Relaxed structures from a DFT study of interstitial Cr at the 90° Shockley partial in Si (Fd-3m)

They can include metastable forms and reference structures, such as a clean host or a free molecule. Learned potentials proposed many of the starting structures, and made any amorphous part.

The defect in the dipole's cell (CrSi576, charge +1, net moment 5 μB), relaxed in r2SCAN:
577
Lattice="18.8602 -18.9094 0.0129 21.0645 18.9094 -0.0214 0 0 15.3992" pbc="T T T"
Si 19.646 -16.152 0.019
Si 21.833 -15.348 0.019
Si 15.076 -12.994 0.018
Si 21.741 -12.991 0.014
Si 17.298 -12.2 0.017
Si 23.925 -12.161 0.013
Si 10.552 -9.86 0.02
Si 17.265 -9.835 0.014
Si 23.9 -9.82 0.009
Si 19.491 -9.051 0.012
Si 19.52 -6.691 0.012
Si 26.127 -6.7 0.001
Si 8.257 -5.878 0.014
Si 15.071 -5.894 0.006
Si 21.748 -5.903 0.009
Si 28.34 -5.934 0.023
Si 28.383 -3.589 0.032
Si 15.168 -3.528 0.005
Si 21.85 -3.544 0.01
Si 3.681 -2.758 0.02
Si 17.441 -2.756 0.006
Si 24.085 -2.756 0.002
Si 17.736 -0.406 0.014
Si 1.084 0.395 0.03
Si 19.974 0.397 -0.004
Si 20.253 2.747 0.008
Si 7.341 2.791 0.002
Si 13.743 2.895 0.017
Si 22.501 3.544 0.01
Si 15.952 3.606 0.008
Si 36.248 3.553 0.009
Si 29.358 5.831 0.027
Si 16.014 5.941 0.01
Si 22.613 5.902 0.005
Si 31.602 6.647 0.007
Si 18.225 6.71 0.004
Si 24.858 6.679 0.009
Si 24.89 9.046 0.004
Si 11.643 9.062 -0.009
Si 18.247 9.056 0.005
Si 13.849 9.824 0.026
Si 20.455 9.848 -0.001
Si 27.125 9.829 0.017
Si 20.422 12.203 -0.003
Si 27.102 12.205 0.002
Si 16.021 12.938 -0.01
Si 22.63 12.994 -0.004
Si 22.538 15.352 -0.007
Si 18.109 16.127 -0.01
Si 3.35 -0.399 0.081
Si 7.631 0.428 0.072
Si 34.055 2.678 0.072
Si 29.321 3.438 0.053
Si 13.827 12.157 0.059
Si 30.597 -2.857 0.157
Si 13.348 0.613 0.263
Si 31.137 -0.613 0.667
Si 11.135 0.617 1.255
Si 33.339 -0.614 1.668
Si 11.72 -3.422 1.806
Si 10.578 2.868 1.76
Si 16.336 -16.149 1.948
Si 18.534 -15.344 1.946
Si 18.427 -12.988 1.94
Si 25.026 -12.959 1.923
Si 13.9 -12.252 1.94
Si 20.634 -12.197 1.937
Si 13.896 -9.86 1.931
Si 20.6 -9.841 1.934
Si 27.187 -9.82 1.907
Si 16.135 -9.061 1.94
Si 29.405 -9.097 1.927
Si 9.429 -9.039 1.945
Si 22.808 -9.042 1.935
Si 29.4 -6.778 1.934
Si 16.168 -6.684 1.942
Si 22.835 -6.692 1.933
Si 9.436 -6.634 1.931
Si 18.415 -5.907 1.938
Si 25.05 -5.911 1.926
Si 11.687 -5.821 1.87
Si 25.139 -3.559 1.929
Si 4.835 -3.535 1.949
Si 18.517 -3.543 1.941
Si 33.749 -2.903 1.931
Si 20.768 -2.752 1.931
Si 14.057 -2.7 1.909
Si 21.043 -0.401 1.914
Si 27.608 -0.432 1.886
Si 23.314 0.388 1.865
Si 37.715 0.399 1.917
Si 23.616 2.737 1.919
Si 4.079 2.76 1.934
Si 16.964 2.756 1.938
Si 32.725 3.388 1.942
Si 19.189 3.547 1.935
Si 25.909 3.49 1.918
Si 6.229 3.608 1.905
Si 12.712 3.731 1.922
Si 32.725 5.802 1.923
Si 19.295 5.901 1.93
Si 25.985 5.866 1.922
Si 12.734 6.038 1.931
Si 14.949 6.739 1.935
Si 21.519 6.697 1.929
Si 8.343 6.767 1.863
Si 28.266 9.03 1.939
Si 14.953 9.066 1.946
Si 21.554 9.057 1.927
Si 17.152 9.847 1.93
Si 23.778 9.846 1.927
Si 17.117 12.189 1.928
Si 23.755 12.21 1.924
Si 19.31 12.985 1.923
Si 25.978 13.008 1.927
Si 19.214 15.335 1.916
Si 21.399 16.14 1.916
Si 21.086 18.499 1.927
Si 31.592 -6.014 2.021
Si 27.356 -2.789 1.958
Si 7.057 -2.704 1.957
Si 14.529 -0.372 2.01
Si 4.481 0.414 2.001
Si 16.746 0.402 1.962
Si 30.379 2.64 2.032
Si 28.245 6.631 1.964
Si 31.574 -3.689 2.091
Si 6.793 -0.338 2.107
Si 29.805 0.335 2.324
Si 11.233 -0.341 3.462
Si 34.255 0.331 3.679
Si 9.469 3.684 3.695
Si 26.09 -9.071 3.84
Si 12.777 -9.029 3.847
Si 12.793 -6.629 3.825
Si 24.074 -2.761 3.849
Si 10.659 -2.647 3.754
Si 24.291 -0.407 3.824
Si 36.568 -0.422 3.785
Si 1.107 0.403 3.846
Si 26.509 0.367 3.776
Si 33.993 2.698 3.827
Si 13.684 2.783 3.828
Si 22.52 3.54 3.845
Si 36.215 3.533 3.836
Si 22.626 5.903 3.848
Si 9.45 6.008 3.764
Si 24.872 6.684 3.844
Si 24.909 9.059 3.846
Si 20.414 12.192 3.848
Si 27.146 12.253 3.847
Si 22.62 12.984 3.846
Si 22.521 15.34 3.841
Si 18.109 16.141 3.839
Si 19.656 -16.148 3.869
Si 21.839 -15.341 3.87
Si 15.069 -13.011 3.858
Si 21.737 -12.992 3.862
Si 17.292 -12.212 3.861
Si 23.929 -12.194 3.858
Si 10.549 -9.869 3.863
Si 23.891 -9.851 3.856
Si 17.265 -9.848 3.859
Si 19.49 -9.06 3.858
Si 19.522 -6.7 3.857
Si 26.093 -6.743 3.851
Si 28.308 -6.042 3.855
Si 15.055 -5.868 3.864
Si 21.746 -5.906 3.856
Si 8.322 -5.802 3.864
Si 28.33 -3.735 3.864
Si 21.847 -3.551 3.852
Si 34.819 -3.615 3.881
Si 15.127 -3.491 3.87
Si 8.311 -3.387 3.854
Si 3.656 -2.768 3.865
Si 17.421 -2.742 3.867
Si 3.338 -0.407 3.87
Si 17.721 -0.393 3.922
Si 13.43 0.426 3.901
Si 19.993 0.396 3.873
Si 20.269 2.747 3.855
Si 26.981 2.695 3.876
Si 7.296 2.893 3.857
Si 15.899 3.554 3.857
Si 29.355 5.82 3.915
Si 15.991 5.906 3.86
Si 31.606 6.636 3.854
Si 18.206 6.688 3.853
Si 11.642 6.773 3.853
Si 18.236 9.038 3.851
Si 11.638 9.092 3.859
Si 13.856 9.816 3.878
Si 20.444 9.837 3.852
Si 27.148 9.861 3.855
Si 13.84 12.138 3.911
Si 16.019 12.952 3.863
Si 30.463 -2.873 4.025
Si 29.318 3.421 3.979
Si 7.704 0.603 4.124
Si 29.905 -0.623 4.531
Si 9.908 0.608 5.124
Si 27.691 -0.619 5.522
Si 10.445 2.852 5.628
Si 11.71 -3.432 5.739
Si 33.41 -0.439 5.71
Si 37.702 0.391 5.702
Si 8.358 6.748 5.714
Si 21.107 18.507 5.742
Si 16.313 -16.159 5.779
Si 18.518 -15.356 5.79
Si 18.417 -12.998 5.789
Si 25.024 -12.945 5.796
Si 13.944 -12.203 5.781
Si 20.625 -12.207 5.789
Si 20.589 -9.852 5.786
Si 13.918 -9.828 5.769
Si 27.194 -9.829 5.76
Si 22.797 -9.06 5.78
Si 29.4 -9.066 5.795
Si 9.428 -9.045 5.787
Si 16.153 -9.046 5.781
Si 16.182 -6.679 5.778
Si 22.816 -6.715 5.782
Si 29.396 -6.745 5.803
Si 9.434 -6.643 5.785
Si 31.6 -6.004 5.844
Si 18.426 -5.905 5.781
Si 25.027 -5.946 5.776
Si 11.681 -5.829 5.763
Si 4.819 -3.552 5.78
Si 25.087 -3.611 5.778
Si 18.531 -3.547 5.779
Si 27.296 -2.9 5.769
Si 20.781 -2.752 5.779
Si 33.703 -2.801 5.783
Si 7.027 -2.707 5.77
Si 14.018 -2.694 5.818
Si 21.061 -0.403 5.79
Si 4.32 0.407 5.822
Si 16.587 0.407 5.845
Si 23.3 0.401 5.772
Si 16.951 2.75 5.784
Si 4.082 2.772 5.783
Si 23.595 2.751 5.78
Si 19.185 3.539 5.775
Si 25.869 3.527 5.778
Si 32.853 3.511 5.772
Si 6.238 3.63 5.801
Si 12.658 3.584 5.755
Si 12.703 5.929 5.763
Si 19.293 5.898 5.777
Si 25.969 5.892 5.779
Si 32.788 5.883 5.772
Si 14.915 6.696 5.785
Si 21.521 6.688 5.773
Si 28.224 6.666 5.806
Si 14.936 9.035 5.8
Si 21.554 9.048 5.774
Si 28.257 9.051 5.786
Si 17.143 9.815 5.777
Si 23.779 9.834 5.772
Si 17.121 12.156 5.773
Si 23.75 12.199 5.768
Si 19.306 12.984 5.771
Si 25.971 12.993 5.77
Si 19.218 15.341 5.765
Si 21.405 16.144 5.766
Si 31.577 -3.681 5.898
Si 6.528 -0.373 5.883
Si 14.264 -0.333 5.947
Si 30.633 2.673 5.885
Si 31.227 0.367 6.175
Si 9.815 -0.372 7.309
Si 26.772 0.326 7.536
Si 10.409 -2.679 7.596
Si 24.448 -0.414 7.639
Si 34.526 0.347 7.596
Si 9.465 3.676 7.588
Si 9.442 5.999 7.641
Si 19.646 -16.151 7.718
Si 21.833 -15.348 7.719
Si 15.078 -12.992 7.71
Si 21.741 -12.991 7.713
Si 17.3 -12.199 7.716
Si 23.925 -12.161 7.712
Si 10.552 -9.86 7.713
Si 17.266 -9.834 7.711
Si 23.9 -9.82 7.708
Si 19.491 -9.051 7.711
Si 12.787 -9.049 7.695
Si 26.107 -9.039 7.686
Si 12.815 -6.663 7.674
Si 19.52 -6.691 7.711
Si 26.127 -6.7 7.7
Si 8.257 -5.878 7.706
Si 15.072 -5.894 7.705
Si 21.748 -5.902 7.708
Si 28.339 -5.934 7.723
Si 28.382 -3.589 7.73
Si 34.809 -3.635 7.684
Si 8.185 -3.506 7.697
Si 15.168 -3.528 7.704
Si 21.851 -3.544 7.708
Si 3.681 -2.758 7.72
Si 17.441 -2.756 7.704
Si 24.086 -2.756 7.7
Si 17.736 -0.406 7.713
Si 36.737 -0.419 7.661
Si 1.085 0.395 7.729
Si 19.974 0.397 7.694
Si 20.253 2.747 7.704
Si 27.017 2.687 7.662
Si 34.061 2.685 7.653
Si 7.341 2.791 7.701
Si 13.743 2.895 7.716
Si 29.324 3.436 7.735
Si 22.501 3.544 7.701
Si 15.952 3.606 7.707
Si 36.253 3.556 7.699
Si 29.358 5.83 7.716
Si 16.014 5.941 7.709
Si 22.613 5.902 7.704
Si 31.601 6.647 7.691
Si 11.646 6.74 7.683
Si 18.225 6.71 7.703
Si 24.857 6.679 7.704
Si 24.89 9.046 7.703
Si 11.643 9.062 7.691
Si 18.247 9.056 7.705
Si 13.848 9.825 7.725
Si 20.455 9.848 7.698
Si 27.125 9.829 7.712
Si 20.422 12.203 7.696
Si 27.102 12.206 7.701
Si 16.02 12.939 7.689
Si 22.63 12.994 7.695
Si 22.538 15.352 7.692
Si 18.108 16.127 7.689
Si 3.351 -0.399 7.781
Si 7.631 0.428 7.771
Si 13.826 12.157 7.758
Si 30.595 -2.857 7.857
Si 13.348 0.613 7.962
Si 31.133 -0.611 8.36
Si 11.135 0.617 8.954
Si 33.336 -0.609 9.359
Si 11.72 -3.42 9.505
Si 10.579 2.868 9.46
Si 16.335 -16.151 9.641
Si 18.533 -15.344 9.644
Si 18.428 -12.988 9.638
Si 25.026 -12.959 9.623
Si 13.913 -12.249 9.641
Si 20.635 -12.197 9.637
Si 13.897 -9.856 9.626
Si 20.6 -9.842 9.633
Si 27.187 -9.82 9.607
Si 16.138 -9.059 9.639
Si 29.405 -9.097 9.626
Si 9.421 -9.026 9.627
Si 22.808 -9.043 9.635
Si 29.4 -6.777 9.633
Si 16.168 -6.683 9.64
Si 22.834 -6.693 9.632
Si 9.434 -6.623 9.627
Si 18.415 -5.907 9.637
Si 25.05 -5.912 9.626
Si 11.688 -5.818 9.567
Si 25.137 -3.56 9.628
Si 4.835 -3.534 9.648
Si 18.517 -3.543 9.64
Si 33.749 -2.899 9.628
Si 20.768 -2.753 9.63
Si 14.058 -2.699 9.608
Si 21.041 -0.402 9.613
Si 27.605 -0.435 9.582
Si 23.312 0.386 9.561
Si 37.714 0.399 9.614
Si 23.603 2.736 9.615
Si 4.078 2.76 9.634
Si 16.964 2.756 9.637
Si 32.784 3.346 9.551
Si 19.19 3.547 9.633
Si 25.892 3.494 9.596
Si 6.229 3.608 9.605
Si 12.712 3.731 9.621
Si 32.736 5.817 9.604
Si 19.295 5.901 9.629
Si 25.981 5.87 9.62
Si 12.735 6.038 9.631
Si 28.244 6.631 9.648
Si 14.949 6.739 9.635
Si 21.519 6.697 9.627
Si 8.343 6.767 9.562
Si 28.262 9.033 9.638
Si 14.953 9.066 9.646
Si 21.553 9.057 9.627
Si 17.152 9.847 9.629
Si 23.778 9.846 9.625
Si 17.117 12.189 9.627
Si 23.755 12.211 9.623
Si 19.31 12.985 9.622
Si 25.978 13.009 9.626
Si 19.214 15.335 9.615
Si 21.399 16.141 9.616
Si 21.086 18.499 9.626
Si 31.593 -6.013 9.721
Si 27.355 -2.792 9.658
Si 7.057 -2.704 9.656
Si 14.529 -0.371 9.709
Si 4.481 0.414 9.7
Si 16.747 0.402 9.661
Si 30.359 2.625 9.716
Si 31.575 -3.688 9.789
Si 6.794 -0.338 9.807
Si 29.803 0.323 10.032
Si 11.234 -0.34 11.162
Si 34.254 0.322 11.374
Si 9.469 3.684 11.395
Si 26.09 -9.07 11.539
Si 12.794 -9.016 11.546
Si 12.796 -6.618 11.524
Si 24.069 -2.768 11.548
Si 10.659 -2.647 11.454
Si 24.277 -0.416 11.524
Si 36.571 -0.421 11.483
Si 26.497 0.341 11.477
Si 1.106 0.403 11.546
Si 34.012 2.689 11.524
Si 13.684 2.783 11.527
Si 22.517 3.541 11.544
Si 36.227 3.537 11.536
Si 22.624 5.904 11.547
Si 9.451 6.008 11.464
Si 24.87 6.685 11.543
Si 24.907 9.061 11.545
Si 20.414 12.192 11.548
Si 27.145 12.255 11.546
Si 22.62 12.984 11.546
Si 22.521 15.34 11.541
Si 18.111 16.141 11.538
Si 19.653 -16.148 11.569
Si 21.837 -15.342 11.57
Si 15.076 -13.009 11.558
Si 21.737 -12.992 11.562
Si 17.298 -12.211 11.561
Si 23.929 -12.194 11.558
Si 23.891 -9.851 11.556
Si 10.547 -9.793 11.563
Si 17.265 -9.847 11.559
Si 19.49 -9.061 11.558
Si 19.52 -6.701 11.557
Si 26.093 -6.743 11.55
Si 28.308 -6.042 11.555
Si 15.059 -5.864 11.564
Si 21.744 -5.908 11.556
Si 8.32 -5.799 11.564
Si 28.33 -3.735 11.565
Si 21.843 -3.554 11.552
Si 34.819 -3.613 11.579
Si 15.128 -3.488 11.57
Si 8.311 -3.384 11.554
Si 3.656 -2.767 11.564
Si 17.422 -2.741 11.567
Si 3.338 -0.407 11.57
Si 17.721 -0.392 11.622
Si 13.43 0.426 11.601
Si 19.993 0.396 11.572
Si 20.267 2.747 11.555
Si 26.896 2.675 11.573
Si 7.296 2.893 11.556
Si 15.901 3.554 11.557
Cr 31.569 4.218 11.562
Si 29.331 5.828 11.614
Si 15.991 5.906 11.559
Si 18.207 6.688 11.553
Si 31.61 6.734 11.554
Si 11.643 6.773 11.552
Si 18.236 9.038 11.55
Si 11.638 9.093 11.559
Si 13.856 9.816 11.578
Si 20.444 9.837 11.552
Si 27.146 9.862 11.554
Si 13.841 12.138 11.61
Si 16.019 12.954 11.562
Si 30.465 -2.875 11.725
Si 29.207 3.376 11.688
Si 7.704 0.603 11.823
Si 29.904 -0.625 12.238
Si 9.908 0.608 12.824
Si 27.69 -0.618 13.229
Si 10.446 2.852 13.328
Si 11.71 -3.43 13.439
Si 33.421 -0.437 13.414
Si 37.701 0.391 13.404
Si 8.358 6.748 13.414
Si 21.107 18.507 13.442
Si 16.309 -16.16 13.487
Si 18.515 -15.357 13.492
Si 18.418 -12.998 13.491
Si 25.024 -12.944 13.496
Si 13.954 -12.204 13.48
Si 20.626 -12.208 13.489
Si 20.589 -9.852 13.486
Si 13.918 -9.826 13.473
Si 27.195 -9.829 13.46
Si 22.797 -9.061 13.48
Si 29.4 -9.066 13.494
Si 9.42 -9.032 13.505
Si 16.155 -9.046 13.482
Si 16.181 -6.679 13.479
Si 22.816 -6.715 13.482
Si 29.397 -6.744 13.503
Si 9.432 -6.632 13.488
Si 31.602 -6.003 13.544
Si 18.426 -5.906 13.481
Si 25.027 -5.946 13.476
Si 11.682 -5.827 13.465
Si 4.819 -3.551 13.48
Si 25.086 -3.611 13.479
Si 18.53 -3.547 13.48
Si 27.297 -2.901 13.47
Si 20.78 -2.753 13.48
Si 33.706 -2.8 13.484
Si 7.027 -2.707 13.471
Si 14.018 -2.693 13.518
Si 21.058 -0.404 13.491
Si 4.319 0.407 13.522
Si 16.588 0.408 13.545
Si 23.296 0.399 13.474
Si 16.952 2.75 13.484
Si 23.583 2.749 13.483
Si 4.082 2.772 13.483
Si 19.186 3.539 13.477
Si 25.852 3.531 13.497
Si 6.238 3.63 13.5
Si 12.658 3.584 13.454
Si 12.703 5.929 13.462
Si 19.293 5.898 13.477
Si 25.965 5.895 13.479
Si 32.793 5.894 13.488
Si 14.915 6.695 13.485
Si 21.52 6.688 13.474
Si 28.223 6.666 13.52
Si 14.936 9.035 13.499
Si 21.553 9.048 13.473
Si 28.253 9.053 13.486
Si 17.143 9.815 13.476
Si 23.778 9.834 13.473
Si 17.121 12.157 13.472
Si 23.75 12.199 13.468
Si 19.306 12.984 13.471
Si 25.971 12.994 13.47
Si 19.218 15.341 13.465
Si 21.405 16.144 13.466
Si 31.579 -3.681 13.598
Si 6.528 -0.373 13.583
Si 14.265 -0.332 13.647
Si 30.625 2.659 13.608
Si 32.918 3.482 13.558
Si 31.238 0.358 13.877
Si 9.815 -0.372 15.009
Si 26.77 0.327 15.241
Si 10.409 -2.679 15.297
Si 24.447 -0.414 15.341
Si 34.527 0.347 15.308
Si 9.465 3.676 15.287
Si 9.442 5.998 15.341
Si 12.787 -9.049 15.399
Si 26.107 -9.039 15.385
Si 12.815 -6.663 15.375
Si 34.81 -3.636 15.386
Si 8.185 -3.506 15.399
Si 36.738 -0.419 15.364
Si 27.016 2.687 15.369
Si 11.646 6.74 15.382
